Relaxed surfaces of Sn2Te2Se (R-3m)

Miller indices refer to the conventional cell with roughly a = 4.1 Å, c = 28.4 Å. A slab's termination, or an adsorbate's site, needn't be the most stable one. Unless it was free, the lattice is the bulk crystal's, which may come from another functional.

A (0001) slab (2 Se, 4 Sn and 4 Te atoms), relaxed in LDA:
10
Lattice="4.1413 0 0 -2.0706 3.5865 0 0 0 30.4787" pbc="T T F"
Te 0 0 7.15
Sn 2.071 1.195 8.797
Se 0 2.391 10.547
Sn 0 0 12.239
Te 2.071 1.195 13.93
Te 0 2.391 16.548
Sn 0 0 18.24
Se 2.071 1.195 19.932
Sn 0 2.391 21.682
Te 0 0 23.329

A (01-12) slab (5 Se, 10 Sn and 10 Te atoms), relaxed in LDA with the first 11 atoms held:
25
Lattice="4.1413 0 0 0 9.6902 0 0 0 30.9152" pbc="T T F"
Sn 2.071 5.96 12.085
Te 0 4.032 12.827
Te 2.071 1.234 13.349
Sn 0 8.996 14.091
Se 2.071 7.035 14.826
Sn 0 5.075 15.56
Te 2.071 3.147 16.303
Te 0 0.349 16.824
Sn 2.071 8.111 17.567
Se 0 6.151 18.301
Sn 2.071 4.19 19.036
Sn 0 1.048 7.145
Se 2.071 9.049 7.723
Sn 0 6.891 8.653
Te 2.071 4.929 9.228
Te 0 2.136 9.826
Sn 2.071 0.219 10.58
Se 0 7.923 11.178
Te 0 2.266 19.816
Te 2.071 9.13 20.289
Sn 0 7.329 21.215
Se 2.071 5.102 22.089
Sn 0 3.365 22.424
Te 2.071 1.381 23.605
Te 0 9.061 23.744

A (12-35) slab (8 Se, 16 Sn and 16 Te atoms), relaxed in LDA:
40
Lattice="9.6902 0 0 0.8849 10.921 0 0 0 23.6704" pbc="T T F"
Te 2.944 9.228 6.819
Te 3.946 0.419 7.262
Se 8.625 4.892 7.339
Sn 0.884 7.065 7.344
Sn 6.998 2.656 7.367
Te 1.935 2.336 8.079
Te 4.911 4.291 8.517
Se 8.729 8.635 8.455
Sn 1.071 10.864 8.452
Sn 6.95 6.446 8.81
Sn 6.467 10.512 9.585
Te 2.072 6.09 9.743
Se 7.874 1.786 9.782
Sn 9.83 3.877 9.857
Te 4.756 8.19 9.928
Te 2.141 10.042 11.014
Sn 5.862 3.429 11.149
Se 7.958 5.62 11.197
Sn 9.887 7.833 11.166
Te 3.927 1.252 11.271
Te 1.338 3.032 12.4
Sn 9.093 0.856 12.521
Sn 5.954 7.372 12.504
Se 7.883 9.586 12.474
Te 4.009 5.164 12.656
Te 1.394 7.016 13.743
Sn 5.126 0.407 13.813
Se 7.082 2.498 13.888
Te 4.079 9.115 13.927
Sn 9.373 4.694 14.085
Sn 8.891 8.759 14.86
Sn 5.079 4.342 15.218
Se 7.112 6.57 15.216
Te 1.239 10.915 15.153
Te 3.331 1.948 15.592
Sn 7.958 1.629 16.303
Sn 5.267 8.141 16.326
Se 7.215 10.313 16.331
Te 1.319 3.866 16.408
Te 3.206 5.977 16.851

A (12-38) slab (9 Se, 18 Sn and 18 Te atoms), relaxed in LDA with the first 15 atoms held:
45
Lattice="10.538 0 0 -3.2549 10.4622 0 0 0 25.1595" pbc="T T F"
Te 3.707 1.973 10.935
Sn 4.667 4.73 11.119
Se 5.656 7.497 11.315
Sn 6.644 10.263 11.51
Te 0.321 2.559 11.694
Te 2.08 5.565 12.2
Sn 3.04 8.322 12.384
Se 7.283 0.627 12.58
Sn 8.272 3.393 12.775
Te -1.306 6.151 12.959
Te 0.452 9.157 13.465
Sn 4.667 1.452 13.649
Se 5.656 4.218 13.845
Sn 6.644 6.985 14.04
Te -2.934 9.742 14.224
Te 4.848 1.729 7.184
Sn 6.254 4.376 7.391
Te 2.125 2.375 7.593
Se 7.155 7.284 7.708
Sn -2.399 10.003 7.749
Te 3.702 5.34 8.35
Se 8.923 0.251 8.643
Sn 4.823 8.042 8.811
Sn -0.493 3.111 9.026
Te 0.261 5.883 8.956
Te 2.054 8.806 9.632
Sn 6.184 1.126 9.766
Se 7.339 3.915 9.883
Sn 8.36 6.662 10.165
Te -1.307 9.455 10.362
Te 2.08 2.261 14.798
Sn 2.951 5.054 14.995
Se 3.972 7.8 15.276
Sn 8.382 0.128 15.393
Te 9.257 2.909 15.527
Sn 1.266 8.604 16.133
Te 0.512 5.833 16.204
Sn 6.489 3.673 16.349
Se 5.643 1.002 16.516
Te 7.61 6.376 16.81
Sn 3.172 1.713 17.41
Se 4.156 4.431 17.451
Te -1.352 9.341 17.566
Sn 5.057 7.34 17.768
Te 6.464 9.987 17.976

A (02-27) slab (7 Se, 14 Sn and 14 Te atoms), relaxed in LDA with the first 12 atoms held:
35
Lattice="4.1413 0 0 2.0706 20.5612 0 0 0 25.34" pbc="T T F"
Sn 4.141 16.779 10.863
Se 2.071 14.723 11.255
Sn 4.141 12.666 11.648
Te 4.141 7.795 12.095
Te 2.071 10.64 12.054
Sn 2.071 5.768 12.501
Se 4.141 3.712 12.893
Sn 2.071 1.656 13.286
Te 4.141 17.345 13.733
Te 2.071 20.191 13.692
Sn 2.071 15.319 14.139
Se 4.141 13.263 14.531
Te 4.138 20.43 6.85
Te 4.141 1.904 6.982
Se 4.14 16.512 7.654
Sn 2.071 18.271 7.67
Te 2.079 8.839 8.446
Sn 2.074 14.242 8.531
Te 4.144 12.201 8.732
Sn 4.148 7.142 9.323
Se 2.066 5.025 9.518
Sn 4.139 2.995 9.759
Te 2.064 1.036 10.439
Te 2.07 18.844 10.438
Sn 2.071 11.167 14.94
Te 4.142 9.139 15.402
Te 2.076 6.259 15.486
Sn 4.144 4.167 15.564
Se 2.076 2.276 16.289
Sn 4.139 0.191 16.473
Te 2.069 15.982 17.007
Sn 4.139 13.931 17.23
Te 4.139 19.028 17.317
Se 2.071 11.662 17.888
Sn 4.142 9.903 18.212

A (1 2 -3 11) slab (9 Se, 18 Sn and 18 Te atoms), relaxed in LDA with the first 15 atoms held:
45
Lattice="10.9568 0 0 -3.9131 10.6249 0 0 0 24.6583" pbc="T T F"
Te 2.348 2.12 10.734
Sn -0.783 7.916 10.734
Sn 0 3.822 11.123
Te -3.131 9.617 11.124
Se 8.609 5.552 11.528
Te 9.392 1.486 11.932
Sn 6.261 7.282 11.932
Sn 7.044 3.188 12.322
Te 3.913 8.983 12.322
Se 4.696 4.918 12.726
Te 5.478 0.852 13.13
Sn 2.348 6.648 13.13
Sn 3.131 2.553 13.52
Te 0 8.349 13.52
Se 0.783 4.284 13.924
Te 2.815 3.547 7.068
Sn -0.234 9.745 7.128
Te 1.46 0.981 7.341
Sn 0.775 5.747 7.615
Se -1.669 7.553 7.873
Te -0.907 3.534 8.299
Sn 6.956 9.244 8.446
Te 8.481 0.278 8.489
Sn 7.775 5.226 8.968
Se 5.421 6.911 8.972
Te 6.31 2.754 9.441
Sn 3.858 4.335 9.636
Sn 3.259 8.667 9.581
Te 0.759 10.22 9.803
Se 1.562 6.181 10.219
Te 1.559 0.262 14.433
Sn -1.568 6.108 14.471
Sn 10.092 1.875 14.801
Te 6.987 7.765 14.793
Se 7.697 3.577 15.275
Sn 5.509 5.295 15.277
Te 4.719 10.251 15.817
Sn 6.258 1.268 15.857
Te 3.295 7.228 15.997
Se 3.866 3.116 16.412
Sn 1.62 4.714 16.466
Te 0.966 8.811 16.949
Sn 2.336 0.971 17.137
Te -0.615 6.615 17.23
Se 0.233 2.648 17.371

A (1 2 -3 11) slab (18 Se, 36 Sn and 36 Te atoms), relaxed in LDA with the first 32 atoms held:
90
Lattice="11.3226 0 0 -3.7491 20.5633 0 0 0 25.0627" pbc="T T F"
Se 9.808 1.392 10.734
Se 2.272 11.674 10.734
Te 5.722 2.063 11.139
Sn 0.92 2.997 11.139
Te -1.813 12.344 11.139
Sn 4.707 13.279 11.139
Sn 8.13 3.678 11.528
Te 3.328 4.612 11.528
Sn 0.594 13.959 11.528
Te 7.115 14.894 11.528
Se -0.757 5.283 11.932
Se 3.029 15.565 11.932
Te 6.48 5.954 12.337
Sn 1.678 6.888 12.337
Te -1.056 16.235 12.337
Sn 5.464 17.17 12.337
Sn 8.888 7.569 12.726
Te 4.085 8.504 12.726
Sn 1.352 17.851 12.726
Te 7.872 18.785 12.726
Se 0 9.174 13.13
Se 3.787 19.456 13.13
Sn 9.971 0.498 13.535
Te 7.237 9.845 13.535
Sn 2.435 10.78 13.535
Te -0.299 20.127 13.535
Sn 5.858 1.178 13.924
Te 1.056 2.113 13.924
Sn -1.678 11.46 13.924
Te 4.843 12.395 13.924
Se 8.293 2.784 14.328
Se 0.757 13.065 14.328
Se 11.2 0.267 7.361
Te 7.18 0.853 7.43
Sn 2.173 1.697 7.536
Te -0.723 11.433 7.482
Sn 6.17 12.059 7.555
Te 5.663 3.096 7.714
Te 8.654 13.541 7.696
Sn 2.139 12.51 8.088
Sn 9.72 2.316 8.197
Se 0.68 3.872 8.224
Se 4.574 14.118 8.325
Te 7.918 4.749 8.639
Te 0.624 14.865 8.705
Sn 3.197 5.473 8.798
Te 5.575 7.118 8.84
Sn 7.07 15.863 8.849
Te -1.912 17.535 8.845
Sn -0.821 6.169 9.371
Se 1.508 7.591 9.378
Sn 2.974 16.449 9.364
Se 5.436 18.127 9.42
Te 8.691 8.387 9.862
Te 1.173 18.705 9.856
Sn -3.546 19.57 9.871
Sn 4.009 9.257 9.974
Sn -0.291 10.162 10.038
Te 2.545 0.76 10.242
Te 6.347 11.007 10.245
Sn 3.545 20.364 10.188
Te 4.233 3.416 14.82
Te 8.005 13.731 14.817
Sn -0.515 4.375 14.874
Sn 3.321 14.577 15.025
Sn -0.98 15.482 15.089
Sn 6.576 5.169 15.192
Te 1.857 6.034 15.207
Te 5.661 16.352 15.2
Se 8.916 6.612 15.643
Sn 0.056 8.29 15.699
Se 1.521 17.148 15.685
Sn 3.85 18.57 15.692
Te 4.941 7.204 16.218
Sn 7.282 8.876 16.214
Te -2.546 17.621 16.223
Sn -0.168 19.266 16.265
Te 2.406 9.874 16.358
Te 6.434 19.99 16.424
Se -1.545 10.62 16.737
Se 6.098 0.304 16.839
Sn 8.381 1.859 16.866
Sn 0.891 12.229 16.975
Te 1.116 1.079 17.349
Te 5.698 11.198 17.367
Sn 4.605 2.479 17.527
Sn 8.182 12.68 17.507
Te -0.402 3.323 17.632
Te 3.753 13.306 17.581
Se 6.901 3.909 17.702

A (2 1 -3 19) slab (11 Se, 22 Sn and 22 Te atoms), relaxed in LDA:
55
Lattice="10.9568 0 0 0.7826 12.7235 0 0 0 25.3007" pbc="T T F"
Sn 10.195 0.106 7.148
Se 10.766 2.678 7.75
Te 5.416 7.026 7.675
Te 5.15 9.731 7.745
Sn 6.308 1.061 8.071
Sn 0.798 5.441 8.343
Te 2.34 11.739 8.418
Te 1.572 8.324 8.586
Se 7.139 3.602 8.663
Sn 2.134 1.693 9.177
Sn 7.774 6.355 9.366
Te 8.628 9.171 9.524
Te 9.293 12.599 9.52
Se 2.982 4.557 9.716
Sn 9.34 2.656 10.1
Sn 3.804 7.235 10.175
Te 4.697 0.831 10.445
Te 4.727 10.112 10.545
Se 10.254 5.373 10.616
Sn 10.982 8.288 11.016
Sn 5.591 3.496 11.16
Te 0.713 1.633 11.641
Se 6.267 6.331 11.629
Te 0.714 11.049 11.66
Sn 7.116 9.157 11.993
Sn 1.65 4.396 12.179
Te 7.796 11.958 12.638
Te 7.857 2.513 12.663
Se 2.348 7.236 12.65
Sn 3.046 10.075 13.122
Sn 8.536 5.314 13.308
Te 3.982 3.423 13.641
Te 3.2 0.114 13.66
Se 9.385 8.14 13.672
Sn 10.062 10.975 14.141
Sn 4.67 6.184 14.285
Se 5.398 9.098 14.685
Te 10.926 4.36 14.756
Te 10.173 0.917 14.856
Sn 0.892 7.236 15.126
Sn 6.313 11.815 15.201
Se 1.713 9.914 15.585
Te 6.36 1.872 15.781
Te 7.024 5.3 15.777
Sn 7.878 8.116 15.934
Sn 1.779 0.055 16.124
Se 8.514 10.869 16.638
Te 3.124 6.147 16.715
Te 2.356 2.732 16.883
Sn 3.898 9.031 16.957
Sn 8.562 0.687 17.23
Te 10.503 4.74 17.556
Te 10.236 7.445 17.626
Se 4.886 11.793 17.551
Sn 4.675 1.642 18.153

A (11-23) slab (6 Se, 12 Sn and 12 Te atoms), relaxed in LDA:
30
Lattice="7.1729 0 0 -1.1955 9.6162 0 0 0 25.8563" pbc="T T F"
Te 0.031 5.293 7.256
Sn 4.853 7.345 7.55
Se 2.263 8.701 7.921
Sn 1.206 0.933 8.213
Te 6.045 2.955 8.236
Te 3.716 5.263 9.198
Sn 1.239 6.771 9.462
Se 6.054 8.558 9.715
Sn 4.723 0.675 10.069
Te 2.315 2.305 10.481
Te 0.011 4.863 11.33
Sn 4.796 6.523 11.646
Se 2.416 8.288 11.748
Sn 1.158 0.327 12.285
Te 5.91 1.975 12.517
Te 3.654 4.52 13.339
Sn 1.233 6.168 13.571
Se 5.952 7.824 14.108
Sn 3.572 9.589 14.21
Te 2.38 1.632 14.526
Te 0.076 4.19 15.376
Sn 4.84 5.82 15.787
Se 2.315 7.554 16.141
Sn -0.043 9.34 16.394
Te 5.848 1.232 16.658
Te 3.519 3.54 17.62
Sn 1.185 5.563 17.643
Se 6.105 7.41 17.935
Sn 3.515 8.766 18.307
Te 2.36 1.202 18.6

A (11-26) slab (12 Se, 24 Sn and 24 Te atoms), relaxed in LDA:
60
Lattice="10.538 0 0 -3.2549 13.9717 0 0 0 25.6475" pbc="T T F"
Se 9.856 0.211 7.183
Te 4.929 4.753 7.697
Te 3.202 11.993 7.681
Sn 0.373 2.615 7.763
Sn -0.824 9.744 7.772
Te 0.348 12.392 8.173
Te 2.494 5.766 8.344
Sn 6.427 7.478 8.292
Sn 7.684 0.586 8.623
Se 8.538 3.265 8.931
Se 7.237 10.162 8.896
Te 3.799 8.189 9.437
Sn -2.382 13.023 9.419
Te 4.973 1.267 9.615
Sn -0.685 5.849 9.661
Sn 4.522 11.01 10.122
Te 1.708 1.741 10.216
Te 0.273 8.622 10.2
Sn 6.026 3.878 10.301
Se 7.348 6.574 10.703
Se 5.619 13.515 10.809
Sn 8.25 9.383 11.484
Te 2.003 11.402 11.491
Sn 9.746 2.334 11.649
Te 3.593 4.526 11.655
Sn 6.085 0.213 12.096
Sn 4.704 7.199 12.115
Te -1.294 12.066 12.051
Te 0.224 5.006 12.245
Se 5.751 9.926 12.761
Se 7.188 2.908 12.886
Te 2.177 7.829 13.403
Sn 8.235 5.635 13.532
Te 3.694 0.768 13.596
Sn 6.854 12.621 13.552
Te -1.192 8.309 13.992
Sn 3.193 10.5 13.998
Te 0.398 1.432 14.156
Sn 4.689 3.451 14.163
Se 4.065 13.291 14.838
Se 5.591 6.26 14.944
Sn 6.913 8.956 15.346
Te 2.128 4.213 15.448
Te 0.693 11.094 15.431
Sn 8.417 1.825 15.525
Sn 3.086 6.985 15.986
Te -2.572 11.568 16.033
Te 9.14 4.645 16.21
Sn 1.528 13.783 16.228
Se 4.401 9.569 16.716
Se 5.702 2.673 16.752
Sn 5.255 12.248 17.025
Te -0.094 7.068 17.303
Sn 6.511 5.357 17.356
Te 2.053 0.442 17.474
Sn 3.225 3.09 17.875
Sn 2.028 10.219 17.884
Te 9.737 0.841 17.967
Te 8.01 8.082 17.951
Se 3.082 12.624 18.465

A (1 2 -3 14) slab (10 Se, 20 Sn and 20 Te atoms), relaxed in LDA:
50
Lattice="10.9568 0 0 0 11.3226 0 0 0 25.4763" pbc="T T F"
Sn 10.533 8.949 7.025
Te 10.004 3.102 7.499
Se 8.718 6.96 7.541
Te 8.562 10.984 7.521
Sn 7.112 8.804 8.444
Te 4.516 9.791 8.383
Sn 7.7 4.378 8.498
Te 6.072 1.925 8.682
Se 5.302 5.978 8.841
Sn 3.203 7.6 9.596
Te 2.374 1.234 9.692
Sn 3.962 3.696 9.658
Te 0.79 9.271 9.685
Se 1.604 5.207 9.944
Sn 10.931 2.806 10.132
Sn 10.211 6.886 10.511
Te 9.439 0.376 10.88
Se 8.567 4.468 11.045
Te 7.87 8.609 11.141
Sn 7.021 1.952 11.451
Sn 6.283 6.161 11.756
Te 5.465 10.881 12.133
Se 4.704 3.752 12.237
Te 3.953 7.878 12.33
Sn 3.137 1.291 12.629
Sn 2.341 5.45 12.847
Te 1.525 10.186 13.147
Se 0.774 2.989 13.24
Te 0.013 7.182 13.344
Sn 10.152 0.58 13.72
Sn 9.414 4.788 14.025
Te 8.565 9.455 14.335
Se 7.869 2.273 14.431
Te 6.996 6.365 14.596
Sn 6.224 11.177 14.965
Sn 5.504 3.935 15.344
Se 3.875 1.534 15.533
Sn 1.516 3.045 15.819
Te 3.105 5.507 15.785
Te 4.688 8.792 15.791
Sn 2.275 10.463 15.88
Se 0.177 0.763 16.635
Te 10.363 4.816 16.794
Sn 8.735 2.363 16.978
Sn 9.323 9.259 17.033
Te 0.962 8.273 17.093
Se 7.717 11.104 17.935
Te 6.431 3.638 17.977
Te 7.874 7.08 17.956
Sn 5.902 9.114 18.451

A (2 0 -2 11) slab (16 Se, 32 Sn and 32 Te atoms), relaxed in LDA with the first 30 atoms held:
80
Lattice="8.2826 0 0 -2.0706 22.9274 0 0 0 26.0315" pbc="T T F"
Sn 2.071 4.836 11.051
Sn 6.212 4.836 11.051
Te 2.071 21.51 11.051
Te 6.212 21.51 11.051
Se 0 14.549 11.547
Se 4.141 14.549 11.547
Sn 0 1.335 12.043
Sn 4.141 1.335 12.043
Te 2.071 7.588 12.043
Te 6.212 7.588 12.043
Te 2.071 11.075 12.52
Te 6.212 11.075 12.52
Sn 0 17.328 12.52
Sn 4.141 17.328 12.52
Se 0 4.114 13.016
Se 4.141 4.114 13.016
Sn 2.071 13.827 13.512
Sn 6.212 13.827 13.512
Te 0 20.08 13.512
Te 4.141 20.08 13.512
Te 2.071 0.64 13.989
Te 6.212 0.64 13.989
Sn 0 6.893 13.989
Sn 4.141 6.893 13.989
Se 2.071 16.606 14.485
Se 6.212 16.606 14.485
Sn 2.071 3.392 14.981
Sn 6.212 3.392 14.981
Te 0 9.645 14.981
Te 4.141 9.645 14.981
Te 3.17 18.046 6.766
Se 5.562 22.574 7.286
Te 0.063 15.448 7.54
Te 4.062 15.563 7.49
Sn 6.199 10.042 7.606
Sn 2.05 10.068 7.609
Te 0.532 18.125 7.675
Sn -0.085 2.557 7.946
Sn 4.109 2.607 8.087
Se 6.249 12.557 8.621
Se 2.018 12.554 8.711
Sn -0.283 22.104 8.847
Te 4.132 5.316 9.005
Te -0.016 5.368 9.086
Te -0.005 9.126 9.407
Te 4.113 9.103 9.385
Sn 4.169 22.379 9.373
Sn 6.172 15.315 9.635
Se 1.972 1.83 9.658
Sn 2.094 15.205 9.715
Se 6.188 2.102 9.859
Sn 4.187 11.81 10.513
Te 6.247 18.05 10.48
Sn -0.013 11.829 10.558
Te 2.128 17.997 10.573
Te -0.058 13.158 15.458
Sn 2.084 19.327 15.473
Sn 6.166 19.346 15.519
Te 4.106 13.105 15.551
Se 6.236 6.126 16.172
Sn -0.024 15.951 16.316
Se 2.169 6.398 16.373
Sn 4.181 15.84 16.397
Te 2.076 22.03 16.624
Te 6.24 22.053 16.646
Sn 6.184 8.777 16.659
Te 4.157 2.86 16.946
Te 0.009 2.913 17.027
Sn 2.353 9.051 17.184
Se 0.053 18.602 17.32
Se 4.105 18.599 17.41
Sn 0.032 5.621 17.945
Sn 4.227 5.671 18.086
Te 1.539 13.031 18.357
Sn 0.02 21.088 18.422
Sn 4.155 21.114 18.425
Te 6.291 15.593 18.542
Te 2.008 15.708 18.492
Se 4.791 8.582 18.745
Te -1.099 13.11 19.265

A (0 1 -1 11) slab (6 Se, 12 Sn and 12 Te atoms), relaxed in LDA:
30
Lattice="4.1413 0 0 2.0706 16.159 0 0 0 27.4626" pbc="T T F"
Te 4.144 3.929 7.226
Sn 2.073 5.75 8.166
Se 4.144 7.757 8.496
Te 2.073 0.796 9.168
Sn 2.074 9.571 9.395
Te 4.145 11.536 9.586
Sn 4.143 2.681 9.908
Se 2.074 4.718 10.663
Te 2.072 13.846 11.132
Sn 4.144 6.573 11.418
Sn 4.142 15.831 11.866
Te 2.074 8.572 12.058
Se 4.142 1.537 12.722
Te 4.141 10.906 13.32
Sn 2.071 3.467 13.574
Sn 2.07 12.905 13.889
Te 4.141 5.466 14.142
Se 4.141 14.834 14.741
Te 2.068 7.8 15.405
Sn 4.14 0.54 15.597
Sn 4.138 9.798 16.045
Te 2.07 2.525 16.33
Se 2.067 11.654 16.8
Sn 4.139 13.69 17.555
Te 4.138 4.836 17.877
Sn 2.067 6.801 18.068
Te 2.068 15.575 18.295
Se 4.139 8.615 18.967
Sn 2.069 10.622 19.297
Te 4.139 12.443 20.237

A (11-26) slab (6 Se, 12 Sn and 12 Te atoms), relaxed in LDA with the first 12 atoms held:
30
Lattice="7.1729 0 0 2.391 10.2632 0 0 0 25.1265" pbc="T T F"
Se 5.977 7.757 10.408
Te 7.173 3.807 10.929
Sn 3.586 9.329 11.101
Sn 4.782 5.349 11.609
Te 5.977 0.608 11.782
Se 2.391 6.921 12.303
Te 3.586 2.971 12.824
Sn 7.173 8.493 12.996
Sn 1.195 4.513 13.504
Te 4.782 10.036 13.676
Se 5.977 6.086 14.197
Te 7.173 2.136 14.718
Te 7.047 4.927 7.23
Sn 1.119 0.563 7.37
Te 5.952 2.269 7.669
Sn 4.938 7.004 7.936
Se 2.472 8.586 8.538
Te 3.619 4.686 8.992
Sn 7.235 10.227 9.238
Sn 8.334 6.072 9.609
Te 2.341 1.443 9.836
Sn 3.632 7.687 14.866
Sn 4.752 3.614 15.516
Te 8.491 9.327 15.618
Se 2.416 5.36 16.158
Sn 7.203 6.78 16.535
Te 3.675 0.634 16.876
Sn 1.242 3.1 17.187
Te 4.953 8.454 17.47
Se 6.301 4.659 17.806

A (2 1 -3 13) slab (10 Se, 20 Sn and 20 Te atoms), relaxed in LDA with the first 20 atoms held:
50
Lattice="10.9568 0 0 -2.3479 11.0765 0 0 0 25.1689" pbc="T T F"
Te 1.565 9.889 10.588
Sn 7.826 7.98 10.716
Se 3.131 6.044 10.861
Sn 9.392 4.108 11.006
Te 4.696 2.2 11.134
Te 8.609 10.608 11.737
Sn 3.913 8.699 11.865
Se -0.783 6.763 12.01
Sn 5.478 4.827 12.155
Te 0.783 2.919 12.283
Te 7.044 0.25 12.886
Sn 0 9.418 13.014
Se 6.261 7.482 13.159
Sn 1.565 5.546 13.304
Te 7.826 3.638 13.432
Te 3.131 0.969 14.035
Sn 7.044 10.137 14.163
Se 2.348 8.201 14.308
Sn 8.609 6.265 14.453
Te 3.913 4.357 14.581
Te 2.355 7.789 7.06
Sn 8.671 5.626 7.335
Sn 10.183 2.086 7.65
Se 3.709 4.07 7.649
Te 3.39 10.207 7.665
Te -1.631 8.307 8.189
Se -0.05 4.605 8.437
Te 1.596 0.843 8.582
Sn 6.058 2.678 8.612
Sn 4.516 6.406 8.574
Te 5.545 9.256 9.388
Se 7.005 5.187 9.488
Sn 0.732 7.296 9.561
Sn 2.35 3.249 9.838
Te 8.609 1.454 10.016
Te 10.174 1.714 15.153
Sn 3.128 10.996 15.331
Sn 4.746 6.949 15.608
Se -1.526 9.058 15.681
Te -0.067 4.989 15.781
Sn 1.768 0.49 16.557
Te 6.23 2.326 16.587
Sn 0.962 7.839 16.595
Se 5.529 9.64 16.732
Te 7.109 5.939 16.98
Sn 8.6 1.083 17.519
Te 2.088 4.038 17.504
Se 1.769 10.175 17.52
Sn 7.764 8.619 17.834
Te 3.123 6.457 18.109
